Relaxed crystal structures

Rh2CrSb (I4/mmm), relaxed in r2SCAN:
{"group": "I4/mmm", "cell": {"a": 4.107, "c": 7.232}, "sites": [["Cr", "2a", 0, 0, 0], ["Sb", "2b", 0, 0, 0.5], ["Rh", "4d", 0, 0.5, 0.25]]}
